Relaxed structures from a DFT study of the etch step (*Ge)(*Si)SiH2 + H(g) → (*Ge)SiH3 + *Si• (H• breaking the Si-Si back bond; once the site has reacted with 1 H2) on Si0.5Ge0.5(100)-(2×1), with one H on each dimer atom

They can include metastable forms, forms that only their symmetry keeps from distorting, and reference structures, such as a clean host or a free molecule. Many lattices were held, and may come from another functional. Learned potentials proposed many of the starting structures, and made any amorphous part.

A slab (28 Ge, 27 H and 28 Si atoms, net moment 1 μB), relaxed in r2SCAN+rVV10 with the first 32 atoms held:
83
Lattice="11.0667 0 0 0 11.0667 0 0 0 22.5" pbc="T T F"
H 3.598 0.842 6.015
H 9.121 0.841 6.005
H 4.704 1.916 6.021
H 10.257 1.954 6.036
H 0.807 3.582 6.037
H 6.372 3.599 6.016
H 1.93 4.685 6.029
H 7.483 4.721 6.046
H 9.133 6.326 6.044
H 3.584 6.371 6
H 4.724 7.489 6.036
H 10.237 7.505 6.044
H 0.831 9.102 6.049
H 6.342 9.119 6.042
H 1.928 10.234 6.016
H 7.467 10.225 6.018
Ge 2.767 0 6.959
Ge 8.3 0 6.959
Si 0 2.767 6.959
Ge 5.533 2.767 6.959
Ge 2.767 5.533 6.959
Si 8.3 5.533 6.959
Si 0 8.3 6.959
Si 5.533 8.3 6.959
Si 1.383 1.383 8.343
Ge 6.917 1.383 8.343
Si 4.15 4.15 8.343
Ge 9.683 4.15 8.343
Si 1.383 6.917 8.343
Si 6.917 6.917 8.343
Ge 4.15 9.683 8.343
Ge 9.683 9.683 8.343
Si 5.538 0.013 9.722
Si 2.742 2.803 9.682
Si 0.057 5.51 9.699
Ge 5.528 5.535 9.727
Ge 2.755 8.271 9.742
Si 8.262 8.284 9.691
Ge 11.06 0.047 9.763
Ge 8.327 2.737 9.794
Ge 9.663 6.872 11.008
Si 1.395 9.696 11.049
Ge 4.149 1.434 11.059
Si 1.377 4.123 11.113
Si 6.932 4.169 11.071
Ge 6.894 9.667 11.127
Si 9.704 1.391 11.238
Ge 4.149 6.908 11.235
Si 2.766 11.048 12.347
Si 8.257 5.513 12.399
Ge 11.049 8.318 12.366
Si 0.049 2.767 12.548
Ge 5.591 2.841 12.493
Ge 2.713 5.47 12.632
Si 5.526 8.332 12.613
Ge 8.319 11.016 12.617
Si 1.417 1.249 13.784
Si 7.021 6.933 13.762
Si 4.068 9.77 13.834
Ge 9.66 4.207 13.86
Ge 1.276 6.978 13.937
Si 9.764 9.589 13.915
Ge 6.852 1.379 13.972
Ge 4.165 4.083 14.045
Si 4.968 0.437 15.125
Ge 3.183 2.115 15.124
Ge 8.788 7.767 15.138
Ge 2.247 8.878 15.126
Si 0.482 10.584 15.058
Si 10.52 6.038 15.152
Ge 8.307 2.791 15.309
Si 4.829 5.175 16.077
H 9.247 1.91 16.162
H 6.134 5.875 16.167
H 7.495 3.667 16.287
H 3.745 6.161 16.344
H 0.154 11.014 16.448
H 5.298 0.016 16.518
H 10.87 5.641 16.547
H 2.728 2.43 16.568
H 8.354 8.153 16.569
H 2.644 8.558 16.584
H 4.784 4.131 17.136

A slab (28 Ge, 27 H and 28 Si atoms, net moment 1 μB), relaxed in r2SCAN+rVV10 with the first 32 atoms held:
83
Lattice="11.0667 0 0 0 11.0667 0 0 0 25" pbc="T T F"
H 3.598 0.842 6.015
H 9.121 0.841 6.005
H 4.704 1.916 6.021
H 10.257 1.954 6.036
H 0.807 3.582 6.037
H 6.372 3.599 6.016
H 1.93 4.685 6.029
H 7.483 4.721 6.046
H 9.133 6.326 6.044
H 3.584 6.371 6
H 4.724 7.489 6.036
H 10.237 7.505 6.044
H 0.831 9.102 6.049
H 6.342 9.119 6.042
H 1.928 10.234 6.016
H 7.467 10.225 6.018
Ge 2.767 0 6.959
Ge 8.3 0 6.959
Si 0 2.767 6.959
Ge 5.533 2.767 6.959
Ge 2.767 5.533 6.959
Si 8.3 5.533 6.959
Si 0 8.3 6.959
Si 5.533 8.3 6.959
Si 1.383 1.383 8.343
Ge 6.917 1.383 8.343
Si 4.15 4.15 8.343
Ge 9.683 4.15 8.343
Si 1.383 6.917 8.343
Si 6.917 6.917 8.343
Ge 4.15 9.683 8.343
Ge 9.683 9.683 8.343
Si 2.737 2.806 9.675
Si 0.024 5.523 9.717
Ge 5.528 5.54 9.73
Ge 2.759 8.277 9.743
Si 8.265 8.278 9.693
Si 5.549 11.055 9.708
Ge 11.064 0.049 9.762
Ge 8.337 2.743 9.793
Ge 4.132 1.388 11.009
Si 1.366 4.131 11.1
Si 6.928 4.161 11.067
Ge 9.611 6.862 11.066
Si 1.396 9.7 11.052
Ge 6.914 9.668 11.126
Si 9.722 1.403 11.237
Ge 4.166 6.929 11.238
Ge 5.582 2.781 12.414
Ge 11.057 8.317 12.362
Si 2.764 11.058 12.36
Si 8.191 5.488 12.481
Si 0.061 2.783 12.559
Ge 2.716 5.482 12.6
Si 5.553 8.354 12.619
Ge 8.34 11.029 12.605
Si 1.46 1.297 13.813
Si 4.083 9.786 13.834
Ge 6.862 1.382 13.945
Ge 4.195 4.054 13.925
Ge 9.664 4.204 13.887
Si 6.941 6.924 13.908
Ge 1.295 6.983 13.928
Si 9.806 9.626 13.899
Si 5 0.442 15.128
Si 10.535 6.056 15.145
Ge 8.835 7.815 15.114
Ge 2.265 8.886 15.123
Si 0.517 10.61 15.067
Ge 3.265 2.164 15.16
Ge 8.334 2.746 15.312
H 4.093 6.449 15.426
Si 5.547 6.42 15.741
H 9.282 1.813 16.098
H 7.551 3.581 16.343
H 5.347 0.013 16.514
H 5.881 5.205 16.522
H 10.875 5.678 16.548
H 0.17 11.016 16.46
H 2.811 2.498 16.598
H 5.785 7.607 16.62
H 8.429 8.192 16.556
H 2.667 8.556 16.578

A slab (28 Ge, 27 H and 28 Si atoms, net moment 1 μB), relaxed in r2SCAN+rVV10 with the first 32 atoms held:
83
Lattice="11.0667 0 0 0 11.0667 0 0 0 25" pbc="T T F"
H 3.598 0.842 6.015
H 9.121 0.841 6.005
H 4.704 1.916 6.021
H 10.257 1.954 6.036
H 0.807 3.582 6.037
H 6.372 3.599 6.016
H 1.93 4.685 6.029
H 7.483 4.721 6.046
H 9.133 6.326 6.044
H 3.584 6.371 6
H 4.724 7.489 6.036
H 10.237 7.505 6.044
H 0.831 9.102 6.049
H 6.342 9.119 6.042
H 1.928 10.234 6.016
H 7.467 10.225 6.018
Ge 2.767 0 6.959
Ge 8.3 0 6.959
Si 0 2.767 6.959
Ge 5.533 2.767 6.959
Ge 2.767 5.533 6.959
Si 8.3 5.533 6.959
Si 0 8.3 6.959
Si 5.533 8.3 6.959
Si 1.383 1.383 8.343
Ge 6.917 1.383 8.343
Si 4.15 4.15 8.343
Ge 9.683 4.15 8.343
Si 1.383 6.917 8.343
Si 6.917 6.917 8.343
Ge 4.15 9.683 8.343
Ge 9.683 9.683 8.343
Si 5.538 0.011 9.723
Si 2.743 2.802 9.681
Si 0.057 5.509 9.7
Ge 5.526 5.537 9.731
Ge 2.754 8.272 9.741
Si 8.262 8.284 9.692
Ge 11.06 0.046 9.762
Ge 8.326 2.739 9.794
Ge 9.662 6.869 11.009
Si 1.395 9.696 11.05
Ge 4.148 1.433 11.059
Si 1.378 4.122 11.113
Si 6.931 4.169 11.072
Ge 6.896 9.667 11.13
Si 9.703 1.392 11.236
Ge 4.148 6.912 11.238
Si 2.766 11.047 12.348
Si 8.255 5.512 12.401
Ge 11.046 8.318 12.364
Si 0.048 2.766 12.546
Ge 5.591 2.84 12.492
Ge 2.712 5.471 12.63
Si 5.527 8.334 12.616
Ge 8.32 11.019 12.618
Si 1.415 1.248 13.783
Si 7.018 6.931 13.766
Si 4.066 9.769 13.837
Ge 9.658 4.204 13.859
Ge 1.272 6.977 13.932
Si 9.763 9.589 13.916
Ge 6.85 1.377 13.973
Ge 4.166 4.086 14.044
Si 4.964 0.438 15.127
Ge 3.181 2.118 15.123
Ge 8.786 7.767 15.141
Ge 2.243 8.874 15.124
Si 0.481 10.582 15.059
Si 10.517 6.036 15.15
Ge 8.307 2.787 15.307
Si 4.828 5.171 16.081
H 9.25 1.904 16.154
H 6.125 5.883 16.18
H 7.5 3.662 16.29
H 3.736 6.146 16.354
H 0.155 11.013 16.45
H 5.294 0.02 16.52
H 10.87 5.64 16.545
H 2.726 2.434 16.566
H 8.354 8.153 16.572
H 2.64 8.553 16.582
H 4.793 4.119 17.132

A slab (28 Ge, 27 H and 28 Si atoms, net moment 1 μB), relaxed in r2SCAN+rVV10 with the first 32 atoms held:
83
Lattice="11.0667 0 0 0 11.0667 0 0 0 25" pbc="T T F"
H 3.598 0.842 6.015
H 9.121 0.841 6.005
H 4.704 1.916 6.021
H 10.257 1.954 6.036
H 0.807 3.582 6.037
H 6.372 3.599 6.016
H 1.93 4.685 6.029
H 7.483 4.721 6.046
H 9.133 6.326 6.044
H 3.584 6.371 6
H 4.724 7.489 6.036
H 10.237 7.505 6.044
H 0.831 9.102 6.049
H 6.342 9.119 6.042
H 1.928 10.234 6.016
H 7.467 10.225 6.018
Ge 2.767 0 6.959
Ge 8.3 0 6.959
Si 0 2.767 6.959
Ge 5.533 2.767 6.959
Ge 2.767 5.533 6.959
Si 8.3 5.533 6.959
Si 0 8.3 6.959
Si 5.533 8.3 6.959
Si 1.383 1.383 8.343
Ge 6.917 1.383 8.343
Si 4.15 4.15 8.343
Ge 9.683 4.15 8.343
Si 1.383 6.917 8.343
Si 6.917 6.917 8.343
Ge 4.15 9.683 8.343
Ge 9.683 9.683 8.343
Si 5.537 0.01 9.727
Si 2.745 2.8 9.678
Si 0.051 5.51 9.696
Ge 5.525 5.539 9.728
Ge 2.752 8.277 9.743
Si 8.262 8.283 9.689
Ge 11.062 0.047 9.763
Ge 8.331 2.736 9.793
Ge 9.667 6.878 11.012
Ge 4.153 1.439 11.065
Si 1.367 4.116 11.097
Si 6.939 4.174 11.062
Si 1.401 9.707 11.056
Ge 6.901 9.664 11.131
Si 9.71 1.392 11.238
Ge 4.147 6.914 11.234
Si 8.267 5.504 12.399
Ge 11.05 8.329 12.368
Si 2.773 11.057 12.362
Ge 5.598 2.86 12.488
Si 0.059 2.764 12.551
Ge 2.689 5.472 12.599
Si 5.531 8.33 12.617
Ge 8.32 11.026 12.615
Si 1.437 1.265 13.811
Si 7.027 6.918 13.765
Si 4.078 9.774 13.842
Ge 9.671 4.202 13.862
Ge 1.276 6.981 13.929
Si 9.767 9.602 13.916
Ge 6.858 1.392 13.97
Ge 4.156 4.117 14.014
Si 4.982 0.445 15.127
Ge 3.223 2.15 15.139
Si 10.522 6.042 15.149
Ge 8.79 7.771 15.136
Ge 2.253 8.876 15.126
Si 0.49 10.587 15.071
Ge 8.38 2.728 15.309
H 4.67 6.981 15.504
Si 4.811 5.537 15.831
H 9.375 1.781 16.015
H 7.658 3.529 16.408
H 6.153 5.276 16.403
H 5.316 0.025 16.52
H 10.864 5.653 16.548
H 0.159 11.001 16.465
H 2.791 2.481 16.586
H 8.351 8.161 16.565
H 2.647 8.538 16.582
H 3.793 5.234 16.88

A slab (28 Ge, 27 H and 28 Si atoms, net moment 1 μB), relaxed in r2SCAN+rVV10 with the first 32 atoms held:
83
Lattice="11.0667 0 0 0 11.0667 0 0 0 25" pbc="T T F"
H 3.598 0.842 6.015
H 9.121 0.841 6.006
H 4.704 1.916 6.021
H 10.257 1.954 6.036
H 0.807 3.582 6.037
H 6.372 3.599 6.017
H 1.93 4.685 6.029
H 7.483 4.721 6.046
H 9.133 6.326 6.044
H 3.584 6.371 6
H 4.724 7.488 6.036
H 10.237 7.505 6.044
H 0.831 9.102 6.049
H 6.342 9.119 6.042
H 1.928 10.234 6.017
H 7.467 10.225 6.018
Ge 2.767 0 6.959
Ge 8.3 0 6.959
Si 0 2.767 6.959
Ge 5.533 2.767 6.959
Ge 2.767 5.533 6.959
Si 8.3 5.533 6.959
Si 0 8.3 6.959
Si 5.533 8.3 6.959
Si 1.383 1.383 8.343
Ge 6.917 1.383 8.343
Si 4.15 4.15 8.343
Ge 9.683 4.15 8.343
Si 1.383 6.917 8.343
Si 6.917 6.917 8.343
Ge 4.15 9.683 8.343
Ge 9.683 9.683 8.343
Si 5.537 0.009 9.729
Si 2.745 2.798 9.679
Si 0.05 5.51 9.696
Ge 5.527 5.537 9.73
Ge 2.753 8.275 9.744
Si 8.262 8.283 9.691
Ge 11.062 0.046 9.763
Ge 8.33 2.736 9.795
Ge 9.665 6.876 11.012
Ge 4.154 1.438 11.067
Si 1.365 4.114 11.097
Si 6.939 4.173 11.066
Si 1.4 9.705 11.056
Ge 6.9 9.662 11.134
Si 9.708 1.39 11.239
Ge 4.147 6.911 11.237
Si 8.266 5.504 12.403
Ge 11.048 8.327 12.366
Si 2.773 11.054 12.362
Ge 5.596 2.858 12.494
Si 0.057 2.762 12.551
Ge 2.688 5.467 12.601
Si 5.532 8.325 12.622
Ge 8.318 11.023 12.619
Si 1.434 1.261 13.808
Si 7.023 6.911 13.775
Si 4.075 9.769 13.844
Ge 9.669 4.2 13.864
Ge 1.273 6.978 13.926
Si 9.765 9.598 13.917
Ge 6.855 1.389 13.975
Ge 4.15 4.112 14.02
Si 4.976 0.441 15.13
Ge 3.216 2.144 15.141
Ge 8.79 7.766 15.141
Ge 2.248 8.872 15.126
Si 0.488 10.584 15.07
Si 10.523 6.038 15.151
Ge 8.373 2.732 15.312
H 4.652 6.977 15.519
Si 4.76 5.533 15.852
H 9.364 1.788 16.029
H 7.644 3.54 16.401
H 5.31 0.022 16.522
H 6.074 5.25 16.478
H 10.873 5.646 16.547
H 0.158 11 16.464
H 2.782 2.47 16.589
H 8.355 8.156 16.57
H 2.639 8.536 16.583
H 3.696 5.243 16.857

A slab (28 Ge, 27 H and 28 Si atoms, net moment 1 μB), relaxed in r2SCAN+rVV10 with the first 32 atoms held:
83
Lattice="11.0667 0 0 0 11.0667 0 0 0 25" pbc="T T F"
H 3.598 0.842 6.015
H 9.121 0.841 6.005
H 4.704 1.916 6.021
H 10.257 1.954 6.036
H 0.807 3.582 6.037
H 6.372 3.599 6.016
H 1.93 4.685 6.029
H 7.483 4.721 6.046
H 9.133 6.326 6.044
H 3.584 6.371 6
H 4.724 7.489 6.036
H 10.237 7.505 6.044
H 0.831 9.102 6.049
H 6.342 9.119 6.042
H 1.928 10.234 6.016
H 7.467 10.225 6.018
Ge 2.767 0 6.959
Ge 8.3 0 6.959
Si 0 2.767 6.959
Ge 5.533 2.767 6.959
Ge 2.767 5.533 6.959
Si 8.3 5.533 6.959
Si 0 8.3 6.959
Si 5.533 8.3 6.959
Si 1.383 1.383 8.343
Ge 6.917 1.383 8.343
Si 4.15 4.15 8.343
Ge 9.683 4.15 8.343
Si 1.383 6.917 8.343
Si 6.917 6.917 8.343
Ge 4.15 9.683 8.343
Ge 9.683 9.683 8.343
Si 5.537 0.011 9.728
Si 2.744 2.799 9.678
Si 0.05 5.511 9.694
Ge 5.525 5.539 9.729
Ge 2.753 8.276 9.743
Si 8.261 8.284 9.69
Ge 11.062 0.047 9.762
Ge 8.33 2.736 9.794
Ge 9.666 6.878 11.008
Ge 4.153 1.441 11.066
Si 1.363 4.116 11.094
Si 6.94 4.175 11.065
Si 1.401 9.706 11.055
Ge 6.898 9.662 11.134
Si 9.709 1.39 11.238
Ge 4.146 6.913 11.236
Si 8.269 5.508 12.398
Ge 11.048 8.328 12.365
Si 2.774 11.054 12.361
Si 0.058 2.762 12.55
Ge 5.597 2.862 12.492
Ge 2.685 5.467 12.596
Si 5.533 8.322 12.623
Ge 8.318 11.023 12.616
Si 1.434 1.26 13.807
Si 7.022 6.905 13.777
Si 4.076 9.767 13.842
Ge 9.671 4.203 13.859
Ge 1.273 6.978 13.924
Si 9.763 9.597 13.915
Ge 6.857 1.391 13.971
Ge 4.143 4.112 14.017
Si 4.979 0.441 15.125
Ge 3.217 2.14 15.139
Si 10.523 6.039 15.148
Ge 8.789 7.766 15.139
Ge 2.248 8.872 15.123
Si 0.487 10.583 15.066
Ge 8.361 2.747 15.309
H 4.693 6.977 15.536
Si 4.7 5.528 15.866
H 9.346 1.819 16.054
H 7.614 3.571 16.374
H 5.312 0.024 16.518
H 10.874 5.646 16.543
H 0.158 11 16.46
H 2.785 2.467 16.587
H 5.954 5.176 16.575
H 8.36 8.155 16.57
H 2.636 8.535 16.581
H 3.556 5.293 16.796
